Relaxed structures from a DFT study of N at the asymmetric 70° grain boundary (10 -6 -4 1)/(8 -6 -2 -9) in hcp Ru

They can include metastable forms and reference structures, such as a clean host or a free molecule. Learned potentials proposed many of the starting structures, and made any amorphous part.

A form of the boundary (N8Ru236), relaxed in r2SCAN:
244
Lattice="9.7382 0 0.0065 4.1066 10.3436 -0.0058 2.3065 -3.4972 32.6058" pbc="T T T"
Ru 10.285 10.177 0.026
Ru 6.545 8.144 0.286
Ru 3.918 8.48 0.253
Ru 9.914 6.451 0.521
Ru 2.803 6.112 0.555
Ru 8.795 4.073 0.813
Ru 6.175 4.41 0.784
Ru 2.438 2.377 1.042
Ru 5.051 2.037 1.092
Ru 8.422 0.348 1.307
Ru 1.305 0.004 1.363
Ru 11.413 8.314 1.645
Ru 8.785 8.676 1.601
Ru 7.67 6.278 1.906
Ru 5.044 6.635 1.873
Ru 11.055 4.59 2.1
Ru 3.934 4.242 2.16
Ru 9.932 2.201 2.416
Ru 7.302 2.546 2.389
Ru 6.181 0.199 2.726
Ru 3.546 0.534 2.685
Ru 6.526 8.517 2.988
Ru 3.918 8.842 2.952
Ru 12.526 6.482 3.243
Ru 9.924 6.8 3.2
Ru 8.809 4.409 3.444
Ru 6.187 4.745 3.468
Ru 5.062 2.368 3.779
Ru 2.444 2.716 3.758
Ru 8.421 0.675 4.043
Ru 1.295 0.328 4.05
Ru 8.774 8.999 4.207
Ru 11.384 8.688 4.261
Ru 7.672 6.659 4.486
Ru 5.045 6.947 4.494
Ru 3.967 4.606 4.808
Ru 11.072 4.951 4.782
Ru 9.944 2.594 5.047
Ru 7.329 2.875 5.067
Ru 3.527 0.888 5.352
Ru 6.103 0.423 5.53
Ru 6.591 8.733 5.74
Ru 13.655 9.131 5.662
Ru 12.444 6.852 5.883
Ru 8.859 4.815 5.984
Ru 9.843 7.277 5.95
Ru 6.247 5.283 6.17
Ru 5.099 2.845 6.327
Ru 2.435 3.162 6.441
Ru 8.475 1.039 6.641
N 9.742 9.149 6.659
Ru 1.309 0.767 6.774
N 6.395 7.124 6.938
N 3.097 -0.203 7.069
Ru 3.85 5.188 7.255
Ru 11.561 9.119 7.308
Ru 10.916 5.374 7.514
Ru 9.809 2.97 7.55
N 13.441 8.327 7.655
Ru 7.168 2.789 7.894
Ru 7.934 7.661 8.037
Ru 4.942 -0.231 8.193
Ru 8.247 5.085 8.315
Ru 4.432 2.382 8.563
Ru 5.27 7.323 8.56
Ru 5.703 4.735 8.824
Ru 2.361 -0.553 8.937
Ru 1.916 2.056 8.985
Ru 12.416 6.984 9.006
Ru 9.43 -0.965 9.382
Ru 8.941 1.622 9.437
Ru 2.952 4.376 9.358
Ru 9.789 6.633 9.688
Ru 10.152 4.012 9.847
Ru 6.366 1.274 9.922
Ru 10.893 9.031 9.972
Ru 7.515 3.61 10.337
Ru 7.152 6.292 10.288
Ru 8.307 8.635 10.48
Ru 3.788 0.892 10.562
Ru 4.523 5.928 10.791
Ru 4.913 3.261 10.892
Ru 10.901 0.536 11.039
Ru 5.643 8.301 11.028
Ru 11.645 5.558 11.35
Ru 12.017 2.913 11.453
Ru 8.267 0.162 11.578
Ru 12.763 7.934 11.556
Ru 9.399 2.526 11.92
Ru 9.031 5.2 11.863
Ru 5.649 -0.194 12.11
Ru 10.149 7.566 12.13
Ru 6.403 4.819 12.417
Ru 6.775 2.174 12.452
Ru 3.033 -0.554 12.665
Ru 7.526 7.188 12.697
Ru 3.784 4.436 12.947
Ru 4.161 1.795 13.004
Ru 10.144 -0.932 13.173
Ru 4.901 6.811 13.229
Ru 11.266 1.435 13.52
Ru 10.888 4.073 13.486
Ru 7.54 -1.294 13.714
Ru 12.019 6.452 13.777
Ru 8.272 3.69 14.002
Ru 8.651 1.071 14.05
Ru 9.392 6.082 14.31
Ru 9.023 8.689 14.261
Ru 5.653 3.326 14.545
Ru 6.034 0.705 14.583
Ru 6.773 5.714 14.849
Ru 6.393 8.32 14.8
Ru 3.407 0.33 15.122
Ru 3.028 2.963 15.084
Ru 13.516 7.947 15.333
Ru 4.154 5.338 15.381
Ru 10.523 -0.031 15.65
Ru 10.146 2.591 15.61
Ru 11.268 4.972 15.92
Ru 10.891 7.582 15.872
Ru 7.905 -0.397 16.191
Ru 7.528 2.219 16.15
Ru 8.269 7.216 16.411
Ru 8.645 4.601 16.451
Ru 5.282 -0.763 16.729
Ru 4.905 1.848 16.681
Ru 6.027 4.228 16.991
Ru 5.65 6.85 16.952
Ru 12.019 1.482 17.221
Ru 2.658 -1.127 17.268
Ru 13.145 3.856 17.517
Ru 12.766 6.49 17.479
Ru 9.78 -1.5 17.801
Ru 9.4 1.106 17.752
Ru 10.14 6.114 18.018
Ru 10.52 3.493 18.056
Ru 7.15 -1.869 18.34
Ru 6.781 0.738 18.291
Ru 7.901 3.129 18.6
Ru 7.522 5.749 18.551
Ru 4.154 0.368 18.825
Ru 8.633 8.114 18.887
Ru 5.285 2.746 19.116
Ru 4.907 5.385 19.081
Ru 11.272 0.008 19.372
Ru 6.029 7.751 19.428
Ru 12.012 5.024 19.597
Ru 12.389 2.384 19.655
Ru 8.647 -0.369 19.904
Ru 13.14 7.374 19.936
Ru 9.398 4.646 20.15
Ru 9.77 2 20.185
Ru 6.024 -0.747 20.471
Ru 10.524 7.013 20.492
Ru 7.142 1.62 20.738
Ru 6.774 4.293 20.681
Ru 3.41 -1.115 21.045
Ru 7.906 6.658 21.023
Ru 4.156 3.907 21.148
Ru 4.528 1.261 21.251
Ru 10.53 -1.481 21.573
Ru 5.272 6.283 21.562
Ru 11.26 3.558 21.71
Ru 11.65 0.891 21.811
Ru 12.385 5.927 22.039
Ru 7.866 -1.816 22.121
Ru 9.021 0.527 22.314
Ru 8.658 3.209 22.264
Ru 5.28 -2.211 22.629
Ru 9.807 5.545 22.679
Ru 6.021 2.807 22.755
Ru 6.384 0.186 22.913
Ru 13.221 2.444 23.243
Ru 7.232 5.198 23.165
Ru 6.743 7.785 23.22
Ru 3.757 -0.164 23.595
Ru 14.257 4.763 23.616
Ru 13.812 7.373 23.665
Ru 10.47 2.085 23.777
Ru 10.903 -0.503 24.041
Ru 11.741 4.437 24.039
Ru 7.926 1.734 24.287
Ru 11.231 7.05 24.409
Ru 8.239 -0.842 24.564
Ru 9.005 4.03 24.707
N 2.732 -1.507 24.947
Ru 5.257 1.446 25.087
Ru 6.364 3.849 25.051
Ru 4.612 -2.299 25.293
Ru 12.323 1.631 25.346
N 13.076 7.022 25.532
N 9.778 -0.305 25.664
Ru 14.864 6.053 25.828
N 6.431 -2.33 25.943
Ru 7.698 5.781 25.961
Ru 13.738 3.657 26.16
Ru 11.074 3.975 26.274
Ru 9.926 1.537 26.432
Ru 7.314 2.004 26.618
Ru 6.33 -0.458 26.651
Ru 3.729 -0.032 26.718
Ru 2.518 -2.311 26.939
Ru 9.582 -1.914 26.861
Ru 10.07 6.397 27.071
Ru 12.646 5.932 27.249
Ru 8.844 3.945 27.534
Ru 6.229 4.226 27.554
Ru 5.101 1.869 27.819
Ru 12.206 2.213 27.793
Ru 11.128 -0.127 28.107
Ru 8.501 0.161 28.116
Ru 4.789 -1.868 28.341
Ru 7.399 -2.18 28.394
Ru 7.752 6.144 28.558
Ru 14.878 6.492 28.551
Ru 13.729 4.103 28.843
Ru 11.111 4.452 28.822
Ru 9.986 2.074 29.133
Ru 7.364 2.411 29.158
Ru 6.249 0.019 29.401
Ru 3.647 0.337 29.358
Ru 12.255 -2.023 29.649
Ru 9.647 -1.697 29.613
Ru 12.627 6.285 29.916
Ru 9.992 6.62 29.876
Ru 8.871 4.273 30.212
Ru 6.241 4.618 30.185
Ru 12.239 2.577 30.441
Ru 5.118 2.23 30.501
Ru 11.13 0.184 30.728
Ru 8.503 0.541 30.696
Ru 7.388 -1.857 31.001
Ru 4.76 -1.495 30.957
Ru 14.868 6.815 31.239
Ru 7.751 6.472 31.295
Ru 11.122 4.782 31.509
Ru 13.735 4.442 31.559
Ru 9.998 2.41 31.817
Ru 7.378 2.747 31.789
Ru 13.37 0.707 32.046
Ru 6.259 0.369 32.08
Ru 12.255 -1.661 32.348
Ru 9.628 -1.325 32.316
Ru 5.888 -3.357 32.575

A form of the boundary (N8Ru236), relaxed in r2SCAN:
244
Lattice="9.7382 0 0.0059 4.1066 10.3436 -0.0047 2.1141 -3.8911 32.5728" pbc="T T T"
Ru 10.281 10.178 0.015
Ru 6.545 8.143 0.293
Ru 3.917 8.482 0.259
Ru 9.916 6.452 0.525
Ru 2.801 6.115 0.558
Ru 8.799 4.07 0.811
Ru 6.172 4.411 0.78
Ru 2.437 2.377 1.037
Ru 5.052 2.037 1.086
Ru 8.418 0.346 1.294
Ru 1.31 0.008 1.373
Ru 11.409 8.32 1.646
Ru 8.79 8.668 1.593
Ru 7.673 6.283 1.902
Ru 5.037 6.634 1.869
Ru 3.925 4.248 2.149
Ru 11.06 4.595 2.111
Ru 9.939 2.201 2.398
Ru 7.302 2.542 2.382
Ru 6.169 0.176 2.74
Ru 3.556 0.525 2.703
Ru 3.918 8.843 2.95
Ru 6.532 8.506 2.977
Ru 9.932 6.803 3.202
Ru 12.524 6.485 3.257
Ru 8.811 4.407 3.443
Ru 6.176 4.746 3.457
Ru 2.434 2.709 3.746
Ru 5.06 2.389 3.776
Ru 8.43 0.678 3.986
Ru 1.324 0.316 4.098
Ru 11.374 8.706 4.329
Ru 8.749 9.032 4.304
Ru 7.663 6.628 4.463
Ru 5.048 6.958 4.477
Ru 3.952 4.606 4.803
Ru 11.066 4.948 4.803
Ru 9.934 2.591 5.016
Ru 7.316 2.873 5.05
Ru 6.157 0.566 5.43
Ru 3.542 0.91 5.402
Ru 13.661 9.153 5.638
Ru 6.555 8.742 5.764
Ru 8.827 4.786 5.98
Ru 12.459 6.873 5.953
Ru 9.879 7.187 5.967
Ru 6.199 5.269 6.132
Ru 5.088 2.863 6.334
N 8.546 8.589 6.342
Ru 2.401 3.083 6.458
Ru 8.493 1.006 6.555
Ru 1.327 0.645 6.827
N 6.266 7.073 6.915
Ru 11.542 9.057 7.232
Ru 3.776 5.119 7.252
N 13.399 8.251 7.432
Ru 9.753 2.903 7.545
Ru 10.858 5.279 7.528
Ru 4.742 -0.405 7.715
Ru 7.143 2.631 7.888
Ru 7.859 7.518 8.007
Ru 8.153 4.919 8.299
N 6.428 -0.254 8.531
Ru 4.288 2.164 8.48
Ru 5.161 7.164 8.54
Ru 2.22 -0.721 8.846
Ru 5.603 4.519 8.76
Ru 1.811 1.867 8.985
Ru 12.314 6.746 9.098
Ru 2.872 4.159 9.321
Ru 8.899 1.456 9.404
Ru 13.443 9.165 9.359
Ru 9.675 6.442 9.707
Ru 6.296 1.133 9.916
Ru 10.065 3.827 9.857
Ru 10.785 8.771 9.96
Ru 7.437 3.427 10.333
Ru 7.022 6.075 10.269
Ru 3.703 0.684 10.516
Ru 8.161 8.419 10.489
Ru 4.801 3.054 10.842
Ru 4.417 5.727 10.762
Ru 10.811 0.333 11.004
Ru 5.537 8.109 10.995
Ru 11.559 5.372 11.315
Ru 11.935 2.719 11.442
Ru 8.19 -0.025 11.557
Ru 12.662 7.75 11.559
Ru 9.302 2.33 11.91
Ru 8.93 5.005 11.858
Ru 5.546 -0.392 12.097
Ru 10.041 7.364 12.149
Ru 6.683 1.975 12.446
Ru 6.305 4.616 12.402
Ru 2.932 -0.745 12.646
Ru 7.425 7.005 12.665
Ru 3.693 4.237 12.927
Ru 4.066 1.598 12.976
Ru 10.048 -1.123 13.16
Ru 4.802 6.62 13.207
Ru 11.169 1.24 13.5
Ru 10.79 3.876 13.473
Ru 7.443 -1.483 13.701
Ru 11.923 6.256 13.763
Ru 8.558 0.879 14.033
Ru 8.176 3.502 13.992
Ru 8.921 8.496 14.246
Ru 9.294 5.883 14.301
Ru 5.554 3.128 14.521
Ru 5.933 0.508 14.568
Ru 6.674 5.516 14.836
Ru 6.298 8.124 14.782
Ru 3.312 0.138 15.104
Ru 2.934 2.769 15.064
Ru 13.419 7.754 15.317
Ru 4.058 5.146 15.363
Ru 10.428 -0.225 15.636
Ru 10.052 2.395 15.596
Ru 11.17 4.775 15.903
Ru 10.795 7.387 15.858
Ru 7.431 2.023 16.131
Ru 7.81 -0.592 16.175
Ru 8.527 4.43 16.443
Ru 8.149 7.045 16.399
Ru 5.164 -0.935 16.716
Ru 4.789 1.677 16.671
Ru 5.531 6.678 16.938
Ru 5.907 4.057 16.978
Ru 11.901 1.306 17.211
Ru 2.539 -1.302 17.257
Ru 13.025 3.683 17.51
Ru 12.647 6.314 17.47
Ru 9.285 0.936 17.738
Ru 9.66 -1.671 17.792
Ru 10.026 5.944 18.006
Ru 10.405 3.325 18.053
Ru 7.037 -2.043 18.328
Ru 6.665 0.569 18.273
Ru 7.401 5.573 18.541
Ru 7.783 2.951 18.582
Ru 4.036 0.196 18.811
Ru 8.515 7.936 18.873
Ru 5.169 2.576 19.101
Ru 4.789 5.212 19.074
Ru 11.157 -0.167 19.367
Ru 5.911 7.576 19.414
Ru 12.266 2.215 19.647
Ru 11.893 4.854 19.598
Ru 8.534 -0.552 19.909
Ru 13.027 7.197 19.928
Ru 9.275 4.478 20.128
Ru 9.653 1.836 20.172
Ru 5.917 -0.911 20.425
Ru 10.412 6.845 20.477
Ru 7.029 1.448 20.716
Ru 6.656 4.123 20.664
Ru 3.297 -1.298 21.015
Ru 7.768 6.477 21.017
Ru 4.023 3.733 21.132
Ru 4.399 1.08 21.259
Ru 10.422 -1.657 21.579
Ru 5.148 6.12 21.57
Ru 11.158 3.399 21.732
Ru 11.542 0.725 21.812
Ru 7.797 -1.967 22.085
Ru 12.256 5.769 22.058
Ru 8.522 3.025 22.241
Ru 8.937 0.378 22.305
Ru 5.173 -2.319 22.614
Ru 5.894 2.625 22.717
Ru 9.663 5.319 22.658
Ru 6.284 0.01 22.867
Ru 2.516 -2.713 23.215
Ru 7.06 4.996 23.17
Ru 13.087 2.293 23.253
Ru 3.645 -0.293 23.476
Ru 14.148 4.586 23.589
Ru 13.738 7.173 23.728
Ru 10.356 1.933 23.814
Ru 10.798 -0.712 24.034
N 9.531 6.707 24.043
Ru 11.671 4.288 24.094
Ru 7.806 1.533 24.275
Ru 8.1 -1.065 24.567
Ru 8.816 3.821 24.686
Ru 11.217 6.857 24.859
Ru 5.1 1.173 25.046
Ru 6.206 3.55 25.029
N 2.559 -1.798 25.142
Ru 4.416 -2.605 25.342
Ru 12.183 1.334 25.322
N 9.693 -0.621 25.659
Ru 14.632 5.808 25.747
Ru 7.466 5.447 26.019
Ru 13.558 3.37 26.116
N 7.413 -2.136 26.232
Ru 10.871 3.59 26.24
Ru 9.76 1.183 26.442
Ru 6.08 -0.735 26.607
Ru 3.5 -0.42 26.621
Ru 7.132 1.666 26.594
Ru 9.404 -2.29 26.81
Ru 2.298 -2.701 26.936
Ru 9.802 5.887 27.144
Ru 12.417 5.542 27.172
Ru 8.643 3.579 27.524
Ru 6.025 3.862 27.558
Ru 4.893 1.505 27.771
Ru 12.007 1.846 27.771
Ru 10.911 -0.505 28.097
Ru 8.296 -0.175 28.111
Ru 4.584 -2.254 28.245
Ru 7.209 -2.58 28.27
Ru 14.635 6.137 28.476
Ru 7.529 5.774 28.588
Ru 13.524 3.743 28.828
Ru 10.898 4.063 28.798
Ru 9.783 1.707 29.117
Ru 7.148 2.045 29.131
Ru 3.435 -0.032 29.317
Ru 6.027 -0.35 29.372
Ru 12.041 -2.391 29.624
Ru 9.427 -2.054 29.597
Ru 9.79 6.277 29.834
Ru 12.403 5.927 29.871
Ru 8.657 3.91 30.192
Ru 6.02 4.252 30.176
Ru 12.033 2.205 30.425
Ru 4.899 1.857 30.463
Ru 10.921 -0.181 30.705
Ru 8.286 0.17 30.672
Ru 4.55 -1.868 30.928
Ru 7.169 -2.215 30.981
Ru 14.649 6.445 31.201
Ru 7.54 6.107 31.28
Ru 13.521 4.076 31.537
Ru 10.907 4.416 31.488
Ru 9.787 2.041 31.794
Ru 7.159 2.383 31.763
Ru 6.043 0 32.049
Ru 13.158 0.338 32.016
Ru 12.042 -2.03 32.315
Ru 9.414 -1.691 32.281
Ru 5.678 -3.726 32.559

The guest in the perfect crystal (NRu144), relaxed in r2SCAN:
145
Lattice="13.1043 0 0 -6.1207 12.337 0 0.8628 6.8929 12.0208" pbc="T T T"
Ru 0.633 2.237 0.118
Ru 0.503 6.01 0.23
Ru -2.4 8.396 0.164
Ru -2.557 12.2 0.248
Ru 4.811 4.305 0.453
Ru 1.764 10.48 0.456
Ru 7.745 1.921 0.562
Ru 4.677 8.088 0.57
Ru 8.997 6.388 0.785
Ru 5.942 12.556 0.783
Ru -1.172 3.99 0.903
Ru -4.236 10.17 0.912
Ru 3.142 2.301 1.121
Ru 0.09 8.467 1.119
Ru 3.007 6.071 1.23
Ru -0.047 12.241 1.231
Ru 7.326 4.368 1.456
Ru 4.264 10.541 1.457
Ru 10.254 1.977 1.566
Ru 7.184 8.148 1.591
Ru -1.591 6.441 1.791
Ru -4.648 12.617 1.786
Ru 1.332 4.059 1.895
Ru -1.721 10.229 1.906
Ru 5.656 2.354 2.118
Ru 2.596 8.524 2.122
Ru 5.518 6.132 2.231
Ru 2.461 12.302 2.232
Ru 9.842 4.423 2.46
Ru 6.778 10.596 2.455
Ru 12.765 2.039 2.565
Ru 9.708 8.209 2.576
Ru 0.919 6.51 2.787
Ru -2.137 12.677 2.795
Ru 3.846 4.117 2.895
Ru 0.79 10.285 2.9
Ru 8.165 2.415 3.121
Ru 5.102 8.587 3.127
Ru 8.033 6.192 3.234
Ru 4.972 12.362 3.233
Ru -0.753 4.491 3.459
Ru -3.812 10.662 3.457
Ru 2.17 2.1 3.565
Ru -0.889 8.271 3.563
Ru 3.429 6.57 3.788
Ru 0.369 12.737 3.789
Ru 6.36 4.176 3.896
Ru 3.297 10.347 3.901
Ru 10.672 2.477 4.123
Ru 7.617 8.645 4.127
Ru 10.543 6.252 4.235
Ru 7.479 12.422 4.227
Ru 1.754 4.553 4.446
Ru -1.302 10.723 4.457
Ru 1.621 8.339 4.562
Ru -1.436 14.503 4.567
Ru 5.944 6.631 4.791
Ru 2.88 12.797 4.79
Ru 8.866 4.238 4.901
Ru 5.806 10.408 4.904
Ru 10.13 8.703 5.127
Ru 7.063 14.871 5.116
Ru -0.051 6.321 5.232
Ru -3.115 12.482 5.237
Ru 4.278 4.614 5.432
Ru 1.208 10.785 5.456
Ru 4.136 8.394 5.567
Ru 1.077 14.558 5.566
Ru 8.455 6.691 5.792
Ru 5.388 12.858 5.791
Ru 11.372 4.296 5.903
Ru 8.32 10.461 5.902
Ru -0.47 8.772 6.12
Ru -3.527 14.929 6.11
Ru 2.465 6.375 6.237
Ru -0.601 12.543 6.24
Ru 6.786 4.674 6.453
Ru 3.717 10.841 6.46
Ru 6.651 8.457 6.57
Ru 3.577 14.619 6.567
Ru 10.959 6.752 6.793
Ru 7.898 12.899 6.774
Ru 0.758 4.366 6.858
Ru -2.276 10.525 6.905
Ru 2.041 8.829 7.123
Ru -1.004 14.99 7.115
Ru 4.966 6.434 7.236
Ru 1.916 12.6 7.235
Ru 9.28 4.732 7.459
Ru 6.229 10.903 7.464
Ru 9.158 8.511 7.572
Ru 6.099 14.674 7.574
Ru 3.328 4.503 7.823
Ru 0.365 6.807 7.798
Ru -2.686 12.964 7.787
Ru 0.239 10.583 7.904
Ru 4.56 8.89 8.13
Ru 1.502 15.05 8.125
Ru 7.481 6.504 8.239
Ru 4.419 12.66 8.239
Ru 8.74 10.952 8.46
Ru 8.511 14.67 8.541
Ru 5.682 17.136 8.465
Ru 11.667 8.572 8.575
Ru 2.881 6.924 8.792
Ru -0.16 13.019 8.786
Ru 2.749 10.647 8.908
Ru -0.262 16.826 8.894
Ru 7.07 8.954 9.13
Ru 4.002 15.117 9.127
Ru 9.99 6.556 9.243
Ru 6.934 12.727 9.239
Ru -5.008 17.257 9.423
Ru -1.849 11.014 9.463
N -3.45 15.996 9.521
Ru 1.07 8.641 9.58
Ru -1.892 14.735 9.62
Ru 5.391 6.928 9.804
Ru 2.335 13.099 9.8
Ru 5.255 10.701 9.914
Ru 2.202 16.875 9.916
Ru 9.576 9.008 10.135
Ru 6.466 15.166 10.149
Ru 12.485 6.636 10.258
Ru 9.444 12.732 10.251
Ru 0.658 11.083 10.469
Ru -2.307 17.321 10.502
Ru 3.585 8.703 10.583
Ru 0.522 14.856 10.579
Ru 7.906 6.995 10.804
Ru 4.844 13.151 10.804
Ru 7.765 10.765 10.914
Ru 4.703 16.942 10.918
Ru 12.086 9.072 11.14
Ru -1.144 12.848 11.245
Ru 8.997 15.152 11.22
Ru 1.907 6.691 11.257
Ru 3.167 11.144 11.471
Ru 0.106 17.318 11.469
Ru 6.096 8.752 11.58
Ru 3.045 14.923 11.584
Ru 10.409 7.055 11.808
Ru 7.359 13.221 11.807
Ru 10.284 10.826 11.92
Ru 7.209 17.002 11.928

The guest in the perfect crystal (NRu144), relaxed in r2SCAN:
145
Lattice="13.1043 0 0 -6.1207 12.337 0 0.8628 6.8929 12.0208" pbc="T T T"
Ru 0.633 2.241 0.116
Ru -2.414 8.412 0.113
Ru 0.497 6.01 0.225
Ru 6.246 10.28 0.151
Ru -2.568 12.182 0.225
Ru 4.816 4.311 0.444
Ru 1.748 10.485 0.45
Ru 7.737 1.923 0.563
Ru 4.663 8.093 0.58
Ru 8.995 6.371 0.789
Ru 5.925 12.643 0.811
Ru -1.178 3.999 0.892
Ru -4.234 10.175 0.919
Ru 3.138 2.294 1.114
Ru 0.091 8.463 1.116
Ru 3.008 6.076 1.227
Ru -0.057 12.242 1.227
Ru 7.326 4.374 1.449
Ru 4.189 10.553 1.504
Ru 10.239 1.992 1.566
Ru 7.192 8.153 1.588
Ru -1.59 6.447 1.784
Ru -4.65 12.626 1.792
Ru 1.333 4.06 1.893
Ru -1.726 10.221 1.89
Ru 5.651 2.354 2.116
Ru 2.587 8.524 2.124
Ru 5.518 6.135 2.228
Ru 2.443 12.314 2.233
Ru 9.839 4.431 2.46
Ru 6.795 10.615 2.541
Ru 12.768 2.056 2.569
Ru 9.703 8.21 2.558
Ru 0.915 6.506 2.784
Ru -2.143 12.678 2.782
Ru 3.845 4.116 2.888
Ru 0.783 10.289 2.898
Ru 8.157 2.422 3.126
Ru 5.097 8.583 3.133
Ru 8.029 6.196 3.231
Ru 4.961 12.371 3.245
Ru -0.757 4.499 3.451
Ru -3.812 10.664 3.457
Ru 2.173 2.107 3.564
Ru -0.889 8.272 3.561
Ru 3.432 6.571 3.785
Ru 0.364 12.739 3.787
Ru 6.355 4.179 3.894
Ru 3.286 10.343 3.917
Ru 10.67 2.48 4.122
Ru 7.614 8.642 4.127
Ru 10.539 6.256 4.231
Ru 7.486 12.431 4.242
Ru 1.757 4.557 4.445
Ru -1.302 10.721 4.455
Ru 1.618 8.331 4.567
Ru -1.439 14.5 4.558
Ru 5.94 6.631 4.788
Ru 2.874 12.799 4.792
Ru 8.861 4.24 4.9
Ru 5.8 10.402 4.913
Ru 10.126 8.703 5.118
Ru 7.065 14.87 5.111
Ru -0.055 6.319 5.226
Ru -3.106 12.476 5.222
Ru 4.27 4.616 5.444
Ru 1.202 10.782 5.459
Ru 4.13 8.391 5.573
Ru 1.07 14.56 5.562
Ru 8.451 6.687 5.791
Ru 5.386 12.856 5.789
Ru 11.378 4.297 5.892
Ru 8.318 10.464 5.898
Ru -0.47 8.771 6.115
Ru -3.524 14.936 6.112
Ru 2.462 6.374 6.224
Ru -0.599 12.539 6.234
Ru 6.777 4.672 6.453
Ru 3.711 10.844 6.467
Ru 6.646 8.448 6.571
Ru 3.573 14.623 6.571
Ru 10.963 6.749 6.791
Ru 7.9 12.911 6.788
Ru 0.774 4.359 6.859
Ru -2.275 10.523 6.898
Ru 2.042 8.83 7.125
Ru -1.005 14.985 7.105
Ru 4.974 6.439 7.232
Ru 1.908 12.601 7.238
Ru 9.288 4.733 7.457
Ru 6.224 10.894 7.46
Ru 6.08 14.675 7.532
Ru 9.156 8.504 7.566
Ru 0.354 6.816 7.784
Ru -2.685 12.968 7.788
Ru 0.236 10.585 7.9
Ru -2.788 16.755 7.877
Ru 4.559 8.892 8.126
Ru 1.486 15.05 8.12
Ru 7.481 6.494 8.239
Ru 4.417 12.658 8.234
Ru 8.747 10.943 8.444
Ru 5.668 17.135 8.448
Ru 8.625 14.709 8.526
Ru 11.667 8.57 8.573
Ru 2.896 6.876 8.797
Ru -0.172 13.032 8.793
Ru 2.747 10.647 8.908
Ru -0.309 16.811 8.896
Ru 7.065 8.943 9.125
Ru 3.994 15.124 9.119
Ru 9.99 6.555 9.241
Ru 6.934 12.681 9.232
Ru -4.847 17.257 9.288
Ru -1.85 11.018 9.457
Ru 1.071 8.628 9.573
Ru -1.95 14.794 9.552
Ru 5.388 6.928 9.796
Ru 2.327 13.096 9.798
Ru 5.255 10.701 9.909
Ru 2.197 16.878 9.912
Ru 6.418 15.043 10.024
Ru 9.575 9.003 10.131
Ru 9.448 12.743 10.232
Ru 12.492 6.641 10.253
Ru 0.658 11.081 10.461
Ru -2.387 17.256 10.461
Ru 3.579 8.689 10.576
Ru 0.53 14.858 10.572
N 7.709 16.2 10.733
Ru 7.903 6.995 10.801
Ru 4.841 13.145 10.811
Ru 7.771 10.76 10.902
Ru 4.686 16.947 10.925
Ru 12.081 9.072 11.134
Ru 9.178 15.107 11.123
Ru -1.144 12.837 11.239
Ru 1.905 6.7 11.257
Ru 3.165 11.139 11.468
Ru 0.101 17.312 11.466
Ru 6.09 8.751 11.577
Ru 3.04 14.921 11.575
Ru 10.401 7.063 11.807
Ru 7.351 13.203 11.806
Ru 10.281 10.825 11.914
